Relaxed point defects in AgGaZnSe3 (C2221)

Each is one defect in a periodic cell, named by the atoms that it adds and removes. Nearby atoms may have rearranged, and its site needn't be the most stable one. Unless it was free, the lattice is the bulk crystal's, which may come from another functional.

One Se vacancy (Ag8Ga8Se23Zn8, charge +2), relaxed in r2SCAN+rVV10:
47
Lattice="8.3294 -2.9675 -5.7649 8.3294 -2.9675 5.7649 -8.3294 -8.9026 0" pbc="T T T"
Se 5.504 -7.37 -4.479
Se 8.312 -4.543 -4.334
Se 2.816 -10.31 -4.183
Ga 9.752 -5.903 -2.979
Zn 4.222 -11.892 -2.921
Ga 1.337 -8.874 -2.936
Ag 6.872 -8.855 -2.855
Zn 4.221 -6.03 -2.93
Ag 6.836 -3.07 -2.759
Se 11.169 -4.521 -1.592
Se 2.833 -1.588 -1.558
Se -0.023 -10.235 -1.47
Se 2.8 -7.504 -1.548
Se 8.419 -7.278 -1.471
Se -0.083 -4.236 -1.522
Se 5.52 -10.495 -1.372
Se -2.91 -7.532 -1.296
Se 5.397 -4.643 -1.247
Zn 3.704 -9.37 -0.321
Ga 7.37 -5.512 -0.343
Ag 9.987 -8.922 -0.114
Ag 1.317 -5.906 -0.092
Ga 6.935 -11.885 0.019
Ag 1.471 -11.848 -0.034
Ag -6.827 -8.916 0.007
Ga -1.411 -8.91 -0.009
Zn -4.227 -5.969 0.049
Zn 12.448 -5.855 0.045
Ga -1.407 -2.937 0.02
Zn 4.115 -2.937 0.027
Se 8.373 -10.444 1.326
Se -2.839 -10.331 1.303
Se 5.542 -13.299 1.375
Se -0.046 -7.527 1.423
Se 8.325 -4.504 1.518
Se 2.8 -4.424 1.493
Se 2.82 -10.357 1.634
Se 11.202 -7.359 1.556
Ga 1.319 -8.885 2.835
Zn 4.237 -11.943 2.901
Ga 9.764 -5.958 2.853
Ag 6.873 -2.838 2.934
Ag 7.164 -9.215 3.186
Zn 3.839 -5.558 3.327
Se 2.931 -7.588 4.108
Se 0.047 -10.227 4.364
Se 5.535 -4.405 4.493

One Se vacancy (Ag8Ga8Se23Zn8, charge -2), relaxed in r2SCAN+rVV10:
47
Lattice="8.3294 -2.9675 -5.7649 8.3294 -2.9675 5.7649 -8.3294 -8.9026 0" pbc="T T T"
Se 5.507 -7.362 -4.458
Se 2.785 -10.173 -4.267
Se 8.34 -4.641 -4.317
Ga 1.381 -8.26 -3.108
Zn 4.11 -11.816 -3.048
Zn 4.249 -5.898 -2.853
Ag 6.954 -2.82 -2.874
Ag 6.87 -8.86 -2.76
Ga 9.711 -6.005 -2.837
Se 0.17 -10.03 -1.596
Se 11.167 -4.529 -1.612
Se -0.146 -4.413 -1.594
Se -2.716 -7.448 -1.488
Se 2.789 -1.591 -1.53
Se 5.302 -10.453 -1.441
Se 2.978 -7.38 -1.417
Se 8.444 -7.397 -1.277
Se 5.612 -4.506 -1.322
Ag 1.439 -11.802 -0.086
Ga -1.317 -8.896 -0.102
Zn -4.181 -5.965 -0.082
Zn 4.155 -8.9 0.044
Ag -6.938 -8.813 -0.024
Ag 1.368 -5.854 -0.047
Ga -1.366 -3.014 -0.033
Zn 4.154 -2.994 -0.008
Ga 6.963 -5.997 0.064
Zn 12.401 -5.949 0.057
Ga 6.933 -11.36 0.202
Ag 9.424 -9.662 0.555
Se -2.802 -10.286 1.25
Se 5.464 -13.267 1.261
Se -0.028 -7.531 1.446
Se 8.36 -4.558 1.444
Se 5.629 -7.478 1.458
Se 11.078 -7.46 1.512
Se 2.803 -10.308 1.615
Se 2.859 -4.415 1.564
Ag 7.322 -9.8 2.264
Zn 4.215 -11.948 2.87
Ga 1.321 -8.922 2.937
Zn 4.235 -6.002 2.912
Ga 9.709 -6.004 2.884
Ag 6.899 -2.914 2.938
Se 2.721 -7.437 4.289
Se -0.132 -10.089 4.422
Se 5.488 -4.529 4.452

One Se vacancy (Ag8Ga8Se23Zn8, charge +1, atomic moments summing to 0.7 μB), relaxed in r2SCAN+rVV10:
47
Lattice="8.3294 -2.9675 -5.7649 8.3294 -2.9675 5.7649 -8.3294 -8.9026 0" pbc="T T T"
Se 5.469 -7.35 -4.47
Se 8.284 -4.551 -4.303
Se 2.815 -10.325 -4.183
Ga 9.753 -5.975 -2.989
Zn 4.24 -11.891 -2.909
Ga 1.338 -8.869 -2.935
Zn 4.204 -5.929 -2.945
Ag 6.88 -8.763 -2.813
Ag 6.726 -3.186 -2.634
Se 2.815 -7.524 -1.567
Se 11.192 -4.535 -1.604
Se 2.844 -1.562 -1.559
Se -0.039 -10.225 -1.491
Se 5.54 -10.481 -1.358
Se 8.445 -7.24 -1.443
Se 0.005 -4.261 -1.418
Se -2.893 -7.496 -1.32
Se 5.294 -4.82 -1.108
Ga 7.742 -4.99 -0.748
Zn 3.705 -9.37 -0.313
Ag 10.035 -8.956 -0.242
Zn 4.171 -2.947 -0.072
Ag 1.274 -12.055 -0.01
Ga 6.945 -11.875 0.049
Ag -6.85 -8.957 0.031
Ga -1.413 -8.9 -0.024
Ag 1.378 -5.991 -0.021
Ga -1.405 -2.949 0.022
Zn -4.228 -5.97 0.056
Zn 12.446 -5.85 0.074
Se 8.409 -10.416 1.313
Se -2.843 -10.324 1.283
Se 5.566 -13.309 1.417
Se -0.089 -7.529 1.461
Se 11.136 -7.349 1.531
Se 2.848 -4.403 1.471
Se 2.718 -10.448 1.553
Se 8.138 -4.653 1.651
Ga 1.314 -8.914 2.811
Zn 4.217 -11.905 2.886
Ga 9.734 -5.915 2.864
Ag 6.869 -2.791 2.954
Ag 7.24 -9.183 3.205
Zn 3.796 -5.516 3.353
Se 2.999 -7.647 4.021
Se 0.061 -10.217 4.395
Se 5.532 -4.402 4.511

One Se vacancy (Ag8Ga8Se23Zn8, charge -1, atomic moments summing to 0.7 μB), relaxed in r2SCAN+rVV10:
47
Lattice="8.3294 -2.9675 -5.7649 8.3294 -2.9675 5.7649 -8.3294 -8.9026 0" pbc="T T T"
Se 5.515 -7.356 -4.461
Se 2.805 -10.166 -4.258
Se 8.347 -4.667 -4.31
Ga 1.331 -8.398 -3.107
Zn 4.143 -11.806 -2.985
Zn 4.245 -5.883 -2.885
Ag 6.953 -2.869 -2.879
Ag 6.889 -8.832 -2.782
Ga 9.724 -6.023 -2.827
Se 0.14 -10.054 -1.588
Se 11.172 -4.519 -1.603
Se -0.144 -4.429 -1.62
Se -2.722 -7.432 -1.493
Se 2.903 -7.376 -1.504
Se 2.787 -1.591 -1.538
Se 5.369 -10.414 -1.376
Se 8.454 -7.406 -1.256
Se 5.591 -4.521 -1.32
Ag 1.439 -11.817 -0.07
Ga -1.334 -8.873 -0.094
Zn -4.17 -5.933 -0.09
Zn 4.097 -8.867 0.025
Ag -6.916 -8.846 0.022
Zn 12.433 -5.93 0.027
Ag 1.374 -5.839 -0.036
Ga -1.354 -3.024 -0.047
Zn 4.152 -2.986 -0.007
Ga 6.959 -5.999 0.062
Ga 6.965 -11.469 0.175
Ag 9.41 -9.649 0.558
Se 5.493 -13.236 1.294
Se -2.815 -10.26 1.258
Se -0.027 -7.52 1.444
Se 5.607 -7.498 1.438
Se 8.339 -4.55 1.447
Se 11.083 -7.443 1.487
Se 2.784 -10.292 1.608
Se 2.874 -4.418 1.565
Ag 7.323 -9.793 2.258
Zn 4.19 -11.923 2.884
Ga 1.323 -8.892 2.936
Zn 4.243 -5.998 2.92
Ga 9.703 -5.999 2.868
Ag 6.883 -2.89 2.929
Se 2.719 -7.424 4.298
Se -0.102 -10.101 4.446
Se 5.507 -4.523 4.448

One Zn vacancy (Ag8Ga8Se24Zn7, charge -2), relaxed in r2SCAN+rVV10:
47
Lattice="8.3294 -2.9675 -5.7649 8.3294 -2.9675 5.7649 -8.3294 -8.9026 0" pbc="T T T"
Se 5.51 -7.363 -4.435
Se 8.318 -4.598 -4.325
Se 2.844 -10.302 -4.21
Zn 4.309 -11.821 -2.866
Ga 1.427 -8.797 -2.897
Zn 4.127 -5.98 -2.864
Ga 9.705 -5.955 -2.861
Ag 6.78 -9.018 -2.779
Ag 6.885 -2.942 -2.846
Se 2.918 -7.568 -1.552
Se 11.154 -4.5 -1.593
Se 2.839 -1.574 -1.566
Se 0.05 -10.222 -1.452
Se 0.001 -4.338 -1.454
Se 8.274 -7.279 -1.445
Se -2.819 -7.498 -1.333
Se 5.488 -4.529 -1.343
Se 5.349 -10.449 -1.203
Ga 6.887 -11.852 -0.093
Ag 1.517 -6.014 -0.051
Ag -6.853 -8.912 0.028
Ga -1.356 -8.893 -0.005
Ag 9.742 -8.904 0.011
Zn -4.209 -5.935 -0.014
Zn 12.431 -5.898 -0.017
Ga -1.394 -2.989 -0.006
Zn 4.107 -3.008 -0.003
Ag 1.571 -11.765 0.078
Ga 6.876 -5.961 0.075
Se 5.358 -7.383 1.181
Se 5.496 -13.295 1.317
Se -2.837 -10.321 1.294
Se 8.26 -10.527 1.419
Se 8.364 -4.564 1.399
Se 2.981 -10.192 1.532
Se 0.007 -7.557 1.47
Se 11.161 -7.329 1.539
Se 2.82 -4.394 1.575
Zn 4.144 -11.834 2.838
Ag 6.769 -8.808 2.799
Zn 4.289 -6.01 2.829
Ga 1.455 -8.98 2.854
Ga 9.704 -5.931 2.87
Ag 6.879 -2.986 2.88
Se 2.826 -7.476 4.212
Se 0.016 -10.271 4.32
Se 5.477 -4.541 4.439

One Ga vacancy (Ag8Ga7Se24Zn8, charge -3), relaxed in r2SCAN+rVV10:
47
Lattice="8.3294 -2.9675 -5.7649 8.3294 -2.9675 5.7649 -8.3294 -8.9026 0" pbc="T T T"
Se 5.499 -7.376 -4.445
Se 8.337 -4.598 -4.327
Se 2.922 -10.289 -4.218
Zn 4.303 -11.995 -3.001
Ga 1.359 -9.051 -2.87
Ag 7.007 -9.012 -2.948
Zn 4.231 -5.963 -2.865
Ga 9.736 -5.945 -2.867
Ag 7.005 -2.892 -2.8
Se 2.804 -7.485 -1.592
Se 11.166 -4.519 -1.552
Se 2.869 -1.555 -1.586
Se 0.01 -4.355 -1.465
Se -0.075 -10.081 -1.386
Se 8.295 -7.271 -1.443
Se 5.47 -10.479 -1.341
Se 5.481 -4.496 -1.325
Se -2.741 -7.601 -1.201
Zn -4.134 -6.01 -0.157
Ag 1.365 -11.771 -0.111
Ga 6.944 -11.867 -0.005
Ag -6.806 -8.896 0.029
Zn 4.053 -8.925 -0.028
Ag 9.759 -8.893 0.027
Ga 6.929 -5.889 0.009
Zn 12.475 -5.916 0.004
Ga -1.37 -3.018 0.009
Ag 1.328 -6.073 0.136
Zn 4.16 -2.886 0.13
Se -2.742 -10.232 1.177
Se 5.488 -13.266 1.342
Se 5.486 -7.352 1.296
Se 8.33 -10.533 1.445
Se -0.142 -7.77 1.352
Se 8.329 -4.55 1.452
Se 2.799 -4.409 1.544
Se 2.799 -10.3 1.569
Se 11.179 -7.335 1.562
Ga 1.323 -8.78 2.826
Ag 6.73 -8.986 2.939
Zn 4.202 -5.941 2.878
Ga 9.724 -5.91 2.899
Ag 6.755 -2.853 2.854
Zn 4.277 -11.703 2.951
Se 2.835 -7.46 4.214
Se 0.034 -10.246 4.343
Se 5.522 -4.538 4.444

One Ga vacancy (Ag8Ga7Se24Zn8, charge -2, atomic moments summing to 0.7 μB), relaxed in r2SCAN+rVV10:
47
Lattice="8.3294 -2.9675 -5.7649 8.3294 -2.9675 5.7649 -8.3294 -8.9026 0" pbc="T T T"
Se 5.491 -7.373 -4.458
Se 8.332 -4.594 -4.322
Se 2.896 -10.283 -4.209
Zn 4.287 -11.977 -2.997
Ag 7.015 -8.999 -2.975
Zn 4.232 -5.959 -2.862
Ga 9.737 -5.944 -2.866
Ga 1.359 -9.021 -2.845
Ag 7.036 -2.882 -2.771
Se 2.802 -7.471 -1.568
Se 11.178 -4.516 -1.551
Se 2.858 -1.556 -1.592
Se 5.491 -10.477 -1.356
Se 8.307 -7.285 -1.444
Se 0.005 -4.358 -1.448
Se -0.096 -10.032 -1.34
Se 5.492 -4.501 -1.321
Se -2.767 -7.622 -1.195
Ag 1.356 -11.766 -0.14
Zn -4.155 -6.009 -0.136
Ga 6.949 -11.866 -0.008
Ag -6.81 -8.901 0.024
Zn 4.083 -8.917 -0.033
Ag 9.771 -8.903 0.031
Ga 6.931 -5.905 0.01
Zn 12.48 -5.917 0.019
Ga -1.38 -3.001 0
Zn 4.157 -2.884 0.106
Ag 1.314 -6.078 0.167
Se -2.75 -10.21 1.166
Se -0.154 -7.802 1.334
Se 5.493 -7.361 1.314
Se 5.516 -13.27 1.356
Se 8.33 -4.55 1.436
Se 8.332 -10.538 1.454
Se 2.811 -10.315 1.542
Se 2.805 -4.397 1.533
Se 11.176 -7.336 1.564
Ga 1.336 -8.807 2.812
Ag 6.776 -2.847 2.849
Zn 4.264 -11.734 2.938
Ag 6.747 -9.004 2.944
Zn 4.191 -5.938 2.875
Ga 9.712 -5.919 2.896
Se 2.826 -7.477 4.204
Se 0.036 -10.244 4.333
Se 5.51 -4.526 4.428

One interstitial Se atom (Ag8Ga8Se25Zn8, charge -2), loosely relaxed in r2SCAN+rVV10:
49
Lattice="8.3294 -2.9675 -5.7649 8.3294 -2.9675 5.7649 -8.3294 -8.9026 0" pbc="T T T"
Se 5.338 -7.349 -4.698
Se 8.194 -4.834 -4.596
Se 2.616 -10.244 -4.326
Se -1.654 -10.932 -3.805
Ga 9.649 -6.051 -3.173
Ga 1.249 -8.743 -2.986
Zn 3.999 -11.739 -2.92
Zn 4.335 -5.915 -2.906
Ag 6.576 -8.555 -2.809
Ag 8.182 -3.432 -2.027
Se 10.705 -4.384 -1.926
Se 2.828 -7.39 -1.697
Se -0.049 -4.467 -1.643
Se 8.358 -7.283 -1.472
Se 2.856 -1.587 -1.541
Se 5.38 -10.318 -1.442
Se -3.044 -7.612 -1.437
Se 5.689 -4.454 -1.385
Se 0.266 -9.853 -1.085
Ga -1.488 -3.083 -0.311
Zn -4.439 -5.969 -0.162
Ag -7.095 -8.932 -0.108
Zn 3.892 -8.925 -0.077
Ag 1.376 -6.007 -0.052
Ga -1.502 -8.707 0.041
Ga 6.945 -5.972 -0.007
Zn 4.203 -2.978 -0.033
Ga 6.563 -12.071 0.149
Ag 9.731 -8.822 0.139
Ag 1.466 -11.822 0.381
Se 4.124 -12.61 0.521
Zn 13.141 -6.007 0.638
Se 5.388 -7.332 1.228
Se 8.119 -10.484 1.321
Se -2.914 -10.217 1.328
Se 2.873 -4.46 1.402
Se -0.27 -7.234 1.508
Se 8.29 -4.653 1.521
Se 11.27 -7.335 1.574
Se 2.736 -9.984 1.768
Ag 6.622 -8.981 2.821
Ga 1.161 -8.635 2.841
Zn 4.746 -12.586 2.86
Ga 9.784 -5.99 2.893
Zn 4.17 -5.93 2.856
Ag 6.864 -2.871 2.862
Se 2.695 -7.321 4.208
Se -0.136 -10.084 4.307
Se 5.407 -4.433 4.383

One interstitial Se atom (Ag8Ga8Se25Zn8, charge -1, atomic moments summing to 0.7 μB), relaxed in r2SCAN+rVV10:
49
Lattice="8.3294 -2.9675 -5.7649 8.3294 -2.9675 5.7649 -8.3294 -8.9026 0" pbc="T T T"
Se 5.354 -7.342 -4.648
Se 8.232 -4.783 -4.556
Se 2.65 -10.221 -4.338
Se -1.826 -10.875 -3.83
Ga 9.644 -6.052 -3.109
Zn 4.035 -11.724 -2.963
Ga 1.283 -8.754 -2.977
Zn 4.323 -5.931 -2.874
Ag 6.628 -8.614 -2.824
Ag 8.074 -3.403 -2.165
Se 10.713 -4.312 -1.945
Se 2.82 -7.403 -1.657
Se -0.054 -4.416 -1.58
Se 8.348 -7.284 -1.453
Se 2.828 -1.585 -1.526
Se 5.383 -10.324 -1.421
Se -3.011 -7.581 -1.424
Se 5.664 -4.464 -1.375
Se 0.219 -9.94 -1.152
Zn -4.404 -5.938 -0.161
Ga -1.496 -3.046 -0.242
Ag -7.065 -8.901 -0.098
Zn 3.924 -8.895 -0.038
Ga -1.501 -8.746 0.032
Ag 1.39 -5.975 -0.037
Ga 6.944 -5.957 0.01
Zn 4.191 -2.977 -0.033
Ga 6.62 -11.989 0.07
Ag 9.731 -8.865 0.105
Ag 1.569 -11.854 0.26
Se 4.159 -12.694 0.521
Zn 13.039 -6.124 0.615
Se -2.907 -10.234 1.329
Se 5.408 -7.324 1.257
Se 8.131 -10.483 1.354
Se 2.868 -4.43 1.437
Se -0.238 -7.29 1.477
Se 8.319 -4.618 1.485
Se 11.208 -7.383 1.613
Se 2.745 -10.06 1.736
Ga 1.178 -8.685 2.825
Ag 6.876 -2.898 2.846
Zn 4.623 -12.465 2.904
Ag 6.67 -8.94 2.855
Ga 9.75 -5.968 2.9
Zn 4.167 -5.927 2.859
Se 2.703 -7.354 4.177
Se -0.129 -10.112 4.299
Se 5.416 -4.436 4.385

One interstitial Se atom (Ag8Ga8Se25Zn8, charge -3, atomic moments summing to 0.7 μB), relaxed in r2SCAN+rVV10:
49
Lattice="8.3294 -2.9675 -5.7649 8.3294 -2.9675 5.7649 -8.3294 -8.9026 0" pbc="T T T"
Se 5.354 -7.34 -4.706
Se 8.17 -4.814 -4.618
Se 2.593 -10.221 -4.371
Se -1.703 -10.961 -3.697
Ga 9.627 -6.049 -3.211
Zn 3.941 -11.736 -2.984
Ga 1.306 -8.692 -2.972
Zn 4.359 -5.914 -2.897
Ag 6.532 -8.58 -2.785
Se 10.68 -4.391 -1.962
Ag 8.19 -3.415 -1.978
Se 2.853 -7.333 -1.655
Se -0.057 -4.451 -1.661
Se 5.269 -10.335 -1.497
Se 8.354 -7.3 -1.499
Se 2.86 -1.608 -1.515
Se -3.041 -7.608 -1.429
Se 5.708 -4.487 -1.349
Se 0.306 -9.818 -1.074
Ga -1.497 -3.06 -0.34
Zn -4.427 -5.949 -0.174
Ag -7.113 -8.931 -0.145
Zn 3.921 -8.885 -0.099
Ga -1.498 -8.719 0.042
Ag 1.316 -6.002 -0.05
Ga 6.972 -6.005 0.015
Zn 4.213 -3.001 -0.034
Ga 6.508 -12.094 0.14
Ag 9.721 -8.808 0.149
Ag 1.448 -11.767 0.425
Se 3.974 -12.67 0.583
Zn 13.158 -5.997 0.675
Se 8.186 -10.508 1.33
Se -2.912 -10.234 1.323
Se 5.422 -7.346 1.263
Se 2.863 -4.477 1.387
Se -0.282 -7.247 1.53
Se 8.318 -4.666 1.516
Se 11.292 -7.354 1.578
Se 2.816 -9.933 1.759
Ag 6.674 -9.043 2.806
Ga 1.2 -8.654 2.822
Zn 4.722 -12.576 2.864
Ga 9.815 -5.995 2.887
Zn 4.175 -5.927 2.853
Ag 6.9 -2.881 2.851
Se -0.082 -10.09 4.248
Se 2.698 -7.299 4.208
Se 5.393 -4.405 4.376

One interstitial Ag atom (Ag9Ga8Se24Zn8, charge +1), loosely relaxed in r2SCAN+rVV10:
49
Lattice="8.3294 -2.9675 -5.7649 8.3294 -2.9675 5.7649 -8.3294 -8.9026 0" pbc="T T T"
Se 5.504 -7.361 -4.475
Ag -0.012 -10.63 -4.33
Se 8.313 -4.594 -4.314
Se 2.822 -10.281 -4.21
Zn 4.188 -11.882 -2.907
Ag 6.91 -8.875 -2.896
Zn 4.229 -5.945 -2.947
Ga 1.42 -8.797 -2.826
Ga 9.722 -5.928 -2.841
Ag 6.745 -3.099 -2.638
Se 2.959 -1.635 -1.681
Se 11.165 -4.5 -1.555
Se 2.855 -7.421 -1.539
Se 5.435 -10.393 -1.395
Se 0.016 -10.221 -1.411
Se 8.326 -7.278 -1.43
Se 0.032 -4.297 -1.43
Se -2.841 -7.491 -1.302
Se 5.387 -4.632 -1.222
Ag -6.728 -9.081 -0.173
Ga 6.888 -11.754 -0.101
Ag 1.46 -11.877 0.029
Ga -1.414 -8.892 0.032
Zn 4.104 -8.872 0.011
Ag 9.801 -8.907 -0.012
Ga 6.95 -5.968 0.042
Zn -4.229 -5.908 -0.038
Zn 12.441 -5.938 -0.023
Ga -1.402 -2.963 -0.033
Zn 4.101 -2.955 0.047
Ag 1.448 -5.913 0.053
Se 5.519 -13.268 1.275
Se -2.836 -10.324 1.34
Se 5.506 -7.38 1.349
Se 8.306 -10.466 1.431
Se 0.004 -7.558 1.44
Se 8.323 -4.578 1.444
Se 2.86 -10.319 1.547
Se 11.179 -7.35 1.526
Se 2.826 -4.354 1.59
Ga 9.719 -5.956 2.841
Zn 4.277 -11.83 2.858
Ga 1.434 -8.89 2.853
Zn 4.231 -5.931 2.861
Ag 6.894 -2.961 2.916
Ag 6.88 -8.891 2.954
Se 2.844 -7.47 4.176
Se 0.016 -10.211 4.304
Se 5.488 -4.519 4.427

One interstitial Zn atom (Ag8Ga8Se24Zn9, charge +1, atomic moments summing to 0.7 μB), relaxed in r2SCAN+rVV10:
49
Lattice="8.3294 -2.9675 -5.7649 8.3294 -2.9675 5.7649 -8.3294 -8.9026 0" pbc="T T T"
Se 5.562 -7.337 -4.497
Se 8.336 -4.592 -4.341
Se 2.856 -10.288 -4.236
Ga 1.411 -8.783 -3.073
Zn 4.337 -5.756 -3.072
Zn 4.17 -11.88 -2.894
Ga 9.701 -5.943 -2.89
Ag 6.83 -3.04 -2.896
Ag 6.78 -8.832 -2.782
Se 2.893 -7.317 -1.83
Se 11.106 -4.478 -1.576
Se -0.003 -10.162 -1.509
Se 0.037 -4.341 -1.469
Se 2.803 -1.643 -1.482
Se 8.352 -7.295 -1.431
Se 5.433 -10.473 -1.339
Se -2.848 -7.507 -1.317
Se 5.501 -4.528 -1.294
Zn 12.458 -5.867 -0.08
Ga -1.34 -2.961 -0.062
Ga 6.899 -11.846 -0.001
Ag -6.845 -8.906 0.039
Ga -1.524 -8.934 0.032
Zn 1.61 -8.896 0.008
Zn 4.09 -8.881 -0.044
Ag 9.841 -8.872 0.04
Ag 1.459 -6.04 -0.015
Ga 6.951 -5.96 0.001
Zn -4.184 -5.914 0.003
Zn 4.058 -3.07 0.04
Ag 1.486 -11.77 0.075
Se 5.515 -13.301 1.321
Se -2.896 -10.374 1.339
Se 5.466 -7.366 1.289
Se 8.258 -10.433 1.376
Se 8.333 -4.577 1.412
Se -0.029 -7.653 1.533
Se 11.197 -7.236 1.48
Se 2.785 -4.448 1.588
Se 2.915 -10.437 1.813
Ag 6.82 -8.874 2.925
Zn 4.228 -5.957 2.873
Ga 9.717 -5.93 2.855
Ag 6.876 -3.003 2.88
Zn 4.278 -12.084 3.033
Ga 1.428 -9.003 3.088
Se 2.853 -7.476 4.239
Se -0.063 -10.312 4.396
Se 5.482 -4.537 4.426

One interstitial Ga atom (Ag8Ga9Se24Zn8, charge +3), loosely relaxed in r2SCAN+rVV10:
49
Lattice="8.3294 -2.9675 -5.7649 8.3294 -2.9675 5.7649 -8.3294 -8.9026 0" pbc="T T T"
Se 5.439 -7.35 -4.456
Se 8.257 -4.556 -4.357
Se 2.84 -10.297 -4.182
Zn 4.243 -11.925 -3.109
Ga 1.411 -8.893 -2.852
Ag 6.911 -8.806 -2.931
Zn 4.203 -5.952 -2.885
Ga 9.486 -6.031 -2.945
Ag 6.919 -3.095 -2.718
Se 11.224 -4.592 -1.612
Se 2.794 -1.568 -1.563
Se -0.028 -10.243 -1.475
Se 2.793 -7.442 -1.541
Se 0.038 -4.329 -1.404
Se 5.477 -10.526 -1.28
Se -2.769 -7.441 -1.279
Se 8.301 -7.324 -1.344
Se 5.404 -4.558 -1.288
Ga 3.927 -11.907 0.002
Ga 7.126 -11.906 0.046
Ag 1.397 -11.825 -0.001
Ag 9.878 -8.962 -0.015
Ga -1.4 -8.927 0.011
Zn 4.134 -8.671 0.018
Zn 12.417 -6.187 -0.02
Zn -4.225 -5.96 0.009
Ga 6.904 -5.895 0.022
Ga -1.415 -3.017 -0.018
Zn 4.039 -2.978 -0.014
Ag -6.804 -8.927 0.07
Ag 1.464 -5.924 0.104
Se 5.447 -13.276 1.313
Se -2.807 -10.403 1.261
Se 5.535 -7.313 1.392
Se 8.338 -4.565 1.424
Se 8.374 -10.492 1.467
Se -0.058 -7.554 1.466
Se 2.932 -10.253 1.608
Se 11.125 -7.377 1.594
Se 2.802 -4.316 1.63
Ag 6.928 -8.88 2.912
Zn 4.163 -5.94 2.88
Ga 9.678 -5.942 2.876
Ag 6.852 -3.01 2.884
Ga 1.241 -8.851 2.967
Zn 4.228 -11.847 3.134
Se 2.845 -7.564 4.161
Se 0.007 -10.36 4.337
Se 5.506 -4.585 4.398

Se in place of one Ag atom (Ag7Ga8Se25Zn8, charge +3), relaxed in r2SCAN+rVV10:
48
Lattice="8.3294 -2.9675 -5.7649 8.3294 -2.9675 5.7649 -8.3294 -8.9026 0" pbc="T T T"
Se 5.516 -7.332 -4.394
Se 8.36 -4.593 -4.281
Se 2.811 -10.283 -4.17
Zn 4.257 -11.954 -2.864
Ga 1.228 -8.859 -2.854
Ag 6.926 -8.901 -2.863
Ga 9.872 -5.98 -2.855
Zn 4.159 -5.933 -2.887
Ag 6.885 -2.957 -2.884
Se 2.819 -7.566 -1.618
Se 2.82 -1.595 -1.608
Se 8.356 -7.226 -1.491
Se 11.178 -4.498 -1.536
Se 5.515 -10.481 -1.377
Se -0.009 -10.286 -1.412
Se 5.48 -4.519 -1.385
Se -0.008 -4.368 -1.4
Se -2.819 -7.496 -1.278
Ga -1.439 -2.992 -0.061
Ag 1.462 -11.882 0.043
Se -6.85 -8.895 -0.015
Ga -1.374 -8.924 0.021
Zn 4.14 -8.924 -0.038
Ag 9.797 -8.843 -0.014
Ag 1.484 -6.011 0.016
Zn -4.143 -5.871 -0.044
Ga 6.919 -5.915 -0.042
Zn 12.426 -5.919 0.01
Zn 4.167 -3.026 0.037
Ga 6.889 -11.846 0.061
Se 5.474 -13.29 1.344
Se -2.828 -10.339 1.318
Se 5.506 -7.363 1.259
Se 8.306 -10.465 1.397
Se 8.274 -4.559 1.418
Se 2.885 -10.329 1.532
Se 0.022 -7.594 1.478
Se 2.873 -4.429 1.533
Se 11.133 -7.282 1.592
Ga 1.543 -8.859 2.832
Zn 4.286 -5.963 2.85
Ga 9.554 -5.979 2.837
Zn 4.277 -11.793 2.878
Ag 6.819 -8.893 2.893
Ag 6.851 -2.972 2.913
Se 2.872 -7.446 4.22
Se 0.02 -10.237 4.269
Se 5.467 -4.512 4.455

Se in place of one Ag atom (Ag7Ga8Se25Zn8, charge +1), loosely relaxed in r2SCAN+rVV10:
48
Lattice="8.3294 -2.9675 -5.7649 8.3294 -2.9675 5.7649 -8.3294 -8.9026 0" pbc="T T T"
Se 5.516 -7.341 -4.41
Se 8.506 -4.627 -4.405
Se 2.887 -10.197 -4.141
Ag 6.952 -3.159 -2.985
Ag 6.862 -8.953 -2.864
Ga 9.666 -5.999 -2.856
Zn 4.221 -5.948 -2.858
Zn 4.189 -12.008 -2.845
Ga 1.263 -8.882 -2.823
Se 2.812 -7.525 -1.58
Se 2.836 -1.617 -1.58
Se -0.083 -10.311 -1.467
Se 11.111 -4.568 -1.529
Se 8.302 -7.345 -1.409
Se -0.058 -4.367 -1.447
Se 5.446 -10.507 -1.34
Se -2.849 -7.526 -1.292
Se 5.489 -4.522 -1.316
Se -6.515 -8.294 -0.419
Zn -4.14 -5.855 -0.053
Ag 1.441 -11.838 0.003
Ga -1.386 -8.923 0.014
Zn 4.093 -8.915 -0.013
Ga 6.921 -5.958 -0.004
Ag 1.518 -5.875 -0.024
Zn 12.424 -5.949 0.007
Ga 6.848 -11.849 0.088
Ag 9.838 -8.873 0.05
Ga -1.336 -2.968 0.069
Zn 4.106 -3.017 0.068
Se -2.818 -10.351 1.348
Se 5.474 -7.369 1.303
Se 5.498 -13.342 1.36
Se 8.317 -10.503 1.413
Se 0.013 -7.51 1.375
Se 8.324 -4.599 1.42
Se 2.855 -10.33 1.561
Se 11.175 -7.329 1.619
Se 2.857 -4.41 1.618
Ga 1.469 -8.797 2.781
Zn 4.229 -11.89 2.892
Ag 6.806 -8.943 2.884
Ga 9.628 -5.987 2.886
Zn 4.28 -5.934 2.899
Ag 6.866 -3.048 2.923
Se -0.045 -10.123 4.203
Se 2.846 -7.448 4.205
Se 5.506 -4.548 4.51
